Relaxed surfaces of SrSiN2 (Cmce)

Miller indices refer to the conventional cell with roughly a = 5.5 Å, b = 10.9 Å, c = 7.3 Å. A slab's termination, or an adsorbate's site, needn't be the most stable one. Unless it was free, the lattice is the bulk crystal's, which may come from another functional.

A (010) slab (16 N, 8 Si and 8 Sr atoms), relaxed in r2SCAN:
32
Lattice="5.4965 0 0 0 7.235 0 0 0 24.6634" pbc="T T F"
Sr 2.748 3.982 7.862
Sr 0 6.871 7.862
N 1.374 1.809 8.355
N 4.122 1.809 8.355
N 0 4.35 8.444
N 2.748 6.503 8.444
Si 2.748 0.978 8.909
Si 0 2.64 8.909
Si 0 4.647 10.194
Si 2.748 6.205 10.194
N 2.748 0.658 10.672
N 0 2.96 10.672
N 1.374 5.426 10.845
N 4.122 5.426 10.845
Sr 0 0.534 11.451
Sr 2.748 3.084 11.451
Sr 0 4.151 13.212
Sr 2.748 6.701 13.212
N 1.374 1.809 13.818
N 4.122 1.809 13.818
N 2.748 4.275 13.992
N 0 6.577 13.992
Si 0 1.03 14.47
Si 2.748 2.588 14.47
Si 2.748 4.595 15.755
Si 0 6.257 15.755
N 0 0.732 16.219
N 2.748 2.885 16.219
N 1.374 5.426 16.309
N 4.122 5.426 16.309
Sr 2.748 0.364 16.801
Sr 0 3.253 16.801
